Relaxed structures: P-3m1 PtSe2(0001) on P-6m2 WC(11-20)

7 cells of PtSe2(0001) on 6 of WC(11-20), with [1-540] along [1-103]; the film is strained by +2.0% and −0.6% in the plane and −0.9% along its normal. The learned potential PET-MAD placed the film on the substrate, for up to three pairs of terminations. DFT then relaxed up to 6 Å on each side of the interface, with the rest of the substrate held and the rest of the film rigid, and the same atoms of each slab alone.

The interface (48 C, 21 Pt, 42 Se and 48 W atoms), relaxed in r2SCAN+rVV10:
159
Lattice="8.4986 5.0315 0 -8.4986 5.0315 0 0 0 38.4" pbc="T T F"
C -1.415 0.961 6.633
C 1.417 0.961 6.633
W -2.833 2.423 6.6
W 0 2.423 6.6
W 2.833 2.423 6.6
C -4.248 5.992 6.633
C -1.416 5.992 6.633
C 1.417 5.992 6.633
C 4.25 5.992 6.633
W -2.833 7.454 6.6
W 0 7.454 6.6
W 2.833 7.454 6.6
W 0.001 0.006 7.897
C -4.25 3.365 7.928
C -1.417 3.365 7.928
C 1.415 3.365 7.928
C 4.248 3.365 7.928
W -5.665 5.037 7.897
W -2.832 5.037 7.897
W 0.001 5.037 7.897
W 2.834 5.037 7.897
W 5.667 5.038 7.897
C -1.417 8.396 7.928
C 1.415 8.396 7.928
W -2.833 2.526 9.398
W 0 2.526 9.398
W 2.833 2.526 9.398
C -7.084 5.867 9.398
C -4.251 5.867 9.398
C -1.418 5.867 9.398
C 1.415 5.867 9.398
C 4.248 5.867 9.398
C 7.08 5.867 9.398
W -2.833 7.557 9.398
W 0 7.557 9.398
W 2.833 7.557 9.398
W 0.001 0 10.842
C -4.252 3.351 10.847
C -1.419 3.351 10.847
C 1.414 3.351 10.847
C 4.247 3.351 10.847
W -5.665 5.031 10.842
W -2.832 5.031 10.842
W 0.001 5.031 10.842
W 2.834 5.031 10.842
W 5.667 5.031 10.842
C -1.419 8.382 10.847
C 1.414 8.382 10.847
C -1.418 0.84 12.296
C 1.414 0.844 12.292
W -2.833 2.517 12.3
W -0.002 2.516 12.302
W 2.831 2.519 12.302
C -4.25 5.879 12.289
C -1.416 5.878 12.293
C 1.415 5.875 12.293
C 4.248 5.873 12.294
W 2.832 7.55 12.299
W -2.835 7.551 12.305
W -0.002 7.55 12.304
W -0.002 0.007 13.749
C -4.245 3.366 13.739
C -1.415 3.362 13.75
W -5.665 5.043 13.733
W -2.831 5.046 13.739
W -0.003 5.042 13.748
W 2.826 5.041 13.745
C 1.411 8.394 13.746
C 1.409 3.361 13.75
C 4.245 3.365 13.759
W 5.663 5.035 13.751
C -1.419 8.393 13.758
C -1.41 0.845 15.227
C 1.402 0.836 15.218
W -2.835 2.532 15.216
W -0.002 2.529 15.221
W 2.828 2.526 15.229
C -4.245 5.874 15.217
C -1.42 5.884 15.245
C 1.398 5.886 15.22
C 4.248 5.891 15.213
W -2.834 7.564 15.231
W 0.001 7.564 15.222
W 2.83 7.566 15.209
C 1.451 3.508 16.439
C -4.265 3.486 16.454
C -1.402 3.504 16.462
C 4.228 3.514 16.506
C -1.45 8.546 16.489
C 1.391 8.522 16.469
W -5.667 4.97 16.571
W -2.848 4.955 16.624
W 2.82 5.019 16.599
W 5.668 5.007 16.601
W 0.003 10.026 16.636
W -0.014 4.98 16.66
Se -1.594 0.992 18.666
Se 3.121 6.412 18.775
Se -0.493 7.096 18.831
Se 4.42 2.955 18.917
Se -6.511 5.32 18.929
Se 0.613 3.893 19.037
Se -2.962 4.531 19.127
Pt -0.092 9.481 20.078
Pt 4.792 5.147 20.176
Pt 2.348 2.39 20.256
Pt -1.333 3.089 20.326
Pt -4.991 3.785 20.292
Pt 1.127 5.904 20.343
Pt -2.484 6.609 20.352
Se -2.043 8.807 21.441
Se 0.288 1.594 21.494
Se -3.386 2.235 21.483
Se 1.469 8.099 21.468
Se 2.8 4.49 21.555
Se -4.581 6.006 21.584
Se -0.882 5.185 21.693
Se 4.338 2.97 24.075
Se 0.696 3.688 24.075
Se -2.946 4.407 24.075
Se -6.588 5.126 24.075
Se 6.767 5.845 24.075
Se 3.124 6.564 24.075
Se -0.518 7.282 24.075
Pt 2.307 2.242 25.365
Pt -1.335 2.961 25.365
Pt -4.977 3.679 25.365
Pt 4.736 5.117 25.365
Pt 1.093 5.836 25.365
Pt -2.549 6.554 25.365
Pt -0.121 9.43 25.365
Se 0.278 1.512 26.654
Se -3.364 2.231 26.654
Se 2.706 4.387 26.654
Se -0.936 5.106 26.654
Se -4.578 5.825 26.654
Se 1.492 7.981 26.654
Se -2.15 8.7 26.654
Se 4.297 2.897 29.341
Se 0.655 3.616 29.341
Se -2.987 4.335 29.341
Se -6.629 5.053 29.341
Se 6.726 5.772 29.341
Se 3.083 6.491 29.341
Se -0.559 7.21 29.341
Pt 2.266 2.166 30.614
Pt -1.376 2.885 30.614
Pt -5.018 3.603 30.614
Pt 4.694 5.041 30.614
Pt 1.052 5.76 30.614
Pt -2.59 6.479 30.614
Pt -0.162 9.354 30.614
Se 0.234 1.434 31.907
Se -3.408 2.153 31.907
Se 2.663 4.309 31.907
Se -0.98 5.028 31.907
Se -4.622 5.747 31.907
Se 1.448 7.903 31.907
Se -2.194 8.622 31.907

The strained slab of P-3m1 PtSe2(0001) alone (21 Pt and 42 Se atoms), relaxed in r2SCAN+rVV10:
63
Lattice="8.4986 5.0315 0 -8.4986 5.0315 0 0 0 26.88" pbc="T T F"
Se -1.795 1.089 6.9
Se 4.276 3.246 6.899
Se 0.634 3.965 6.9
Se -3.008 4.684 6.899
Se -6.651 5.402 6.9
Se 3.062 6.84 6.899
Se -0.58 7.559 6.901
Pt 2.244 2.515 8.194
Pt -1.397 3.234 8.194
Pt -5.039 3.953 8.193
Pt 4.672 5.39 8.194
Pt 1.031 6.11 8.192
Pt -2.612 6.828 8.192
Pt -0.184 9.704 8.194
Se 0.211 1.783 9.466
Se -3.431 2.502 9.466
Se 6.281 3.939 9.466
Se 2.638 4.659 9.466
Se -1.003 5.377 9.464
Se -4.644 6.097 9.466
Se 1.426 8.253 9.465
Se 4.23 3.18 12.149
Se 0.588 3.899 12.149
Se -3.054 4.618 12.149
Se -6.697 5.336 12.149
Se 6.658 6.055 12.149
Se 3.016 6.774 12.149
Se -0.626 7.493 12.149
Pt 2.199 2.452 13.439
Pt -1.443 3.171 13.439
Pt -5.085 3.89 13.439
Pt 4.627 5.327 13.439
Pt 0.985 6.046 13.439
Pt -2.657 6.765 13.439
Pt -0.229 9.64 13.439
Se 0.17 1.723 14.728
Se -3.473 2.442 14.728
Se 6.24 3.879 14.728
Se 2.598 4.598 14.728
Se -1.044 5.317 14.728
Se -4.687 6.035 14.728
Se 1.384 8.192 14.728
Se 4.189 3.107 17.415
Se 0.547 3.826 17.415
Se -3.095 4.545 17.415
Se -6.738 5.264 17.415
Se 6.617 5.983 17.415
Se 2.975 6.701 17.415
Se -0.667 7.42 17.415
Pt 2.158 2.376 18.688
Pt -1.484 3.095 18.688
Pt -5.127 3.814 18.688
Pt 4.586 5.251 18.688
Pt 0.944 5.97 18.688
Pt -2.699 6.689 18.688
Pt -0.27 9.564 18.688
Se 0.126 1.644 19.981
Se -3.516 2.363 19.981
Se 6.196 3.801 19.981
Se 2.554 4.519 19.981
Se -1.088 5.238 19.981
Se -4.73 5.957 19.981
Se 1.34 8.113 19.981
